Relaxed point defects in Zr7N14Li13Cu (P3)

Each is one defect in a periodic cell, named by the atoms that it adds and removes. Nearby atoms may have rearranged, and its site needn't be the most stable one. Unless it was free, the lattice is the bulk crystal's, which may come from another functional.

One N vacancy (Cu3Li39N41Zr21), relaxed in r2SCAN:
104
Lattice="8.6847 0 -5.4286 -4.3424 7.5212 -5.4286 4.3424 7.5212 5.4286" pbc="T T T"
Li 5.592 6.103 -7.523
Li 2.475 7.158 -7.52
Li 4.993 9.319 -7.523
N 6.783 4.653 -6.654
N 3.72 5.716 -6.654
N 6.209 7.881 -6.655
N 3.117 8.96 -6.655
N 0.633 6.842 -6.646
N 5.604 11.097 -6.625
Zr 8.104 3.242 -5.451
Zr 7.439 6.442 -5.459
Zr 3.723 10.755 -5.469
Zr 4.951 4.349 -5.439
Zr 1.864 5.37 -5.427
Zr -1.246 6.457 -5.431
Zr 4.334 7.541 -5.424
Zr 1.238 8.591 -5.429
Zr 6.824 9.64 -5.435
Zr 6.279 12.815 -5.315
N 9.307 1.8 -4.216
N 6.199 2.837 -4.195
N 3.107 3.942 -4.219
N 0.003 5.011 -4.188
N 8.681 5.018 -4.221
N -3.102 6.092 -4.214
N 5.582 6.077 -4.221
N 2.487 7.168 -4.222
N -0.626 8.241 -4.219
N 8.062 8.239 -4.224
N 4.965 9.288 -4.217
N 1.852 10.377 -4.223
N 7.44 11.452 -4.194
N 4.343 12.531 -4.167
N 6.806 14.675 -4.236
Li 9.306 6.807 -3.48
Li 1.248 3.56 -3.365
Li -1.875 4.65 -3.36
Li 0.626 6.82 -3.364
Li 6.201 7.846 -3.358
Li -2.482 7.877 -3.354
Li 3.108 8.966 -3.361
Li 4.966 14.337 -3.372
Li 7.493 1.437 -3.324
Li 4.31 2.535 -3.328
Li 9.894 3.641 -3.324
Li 6.884 4.671 -3.322
Li 3.723 5.733 -3.343
Li -0.006 10.033 -3.345
Li 8.695 10.008 -3.349
Li 5.557 11.046 -3.331
Li 2.463 12.123 -3.337
Li 8.107 13.245 -3.321
Li 3.726 0.713 -2.087
Li 0.601 1.781 -2.09
Li 6.195 2.853 -2.094
Li 3.088 3.943 -2.094
Li 5.593 6.08 -2.075
Li 11.194 7.122 -2.112
Li 2.486 7.173 -2.107
Li -0.621 8.242 -2.105
Li 8.019 8.215 -2.112
Li 4.966 9.276 -2.087
Li 1.86 10.359 -2.095
Li 10.536 10.381 -2.085
Li 7.441 11.447 -2.093
Li -1.253 11.468 -2.076
Li 1.24 13.608 -2.09
Cu 0.002 5.02 -2.041
Cu 4.342 12.541 -2.012
Cu 8.77 5.263 -1.892
N 1.857 0.346 -1.22
N 4.342 2.512 -1.225
N 1.253 3.54 -1.228
N 6.806 4.654 -1.202
N 3.706 5.728 -1.224
N 0.635 6.845 -1.237
N 6.206 7.855 -1.194
N 11.758 8.949 -1.207
N 3.117 8.953 -1.224
N 0.004 10.023 -1.221
N 8.699 9.99 -1.209
N 5.611 11.06 -1.219
N 2.438 12.161 -1.223
N -0.632 13.248 -1.195
Zr 2.471 2.147 0.014
Zr 4.946 4.262 -0.016
Zr 1.881 5.38 -0.028
Zr 4.313 7.535 -0.004
Zr 1.229 8.598 -0.022
Zr 6.829 9.662 -0.021
Zr 3.729 10.731 0
Zr 0.66 11.806 -0.021
Zr -0.006 15.027 -0.008
Zr 7.336 6.433 0.112
Zr 9.971 8.726 0.09
N 3.106 3.941 1.207
N 5.584 6.081 1.234
N 2.487 7.156 1.207
N 8.075 8.217 1.191
N 4.952 9.305 1.219
N 1.855 10.382 1.209
Li 3.718 5.705 2.072
Li 6.177 7.907 2.109
Li 3.078 8.954 2.082
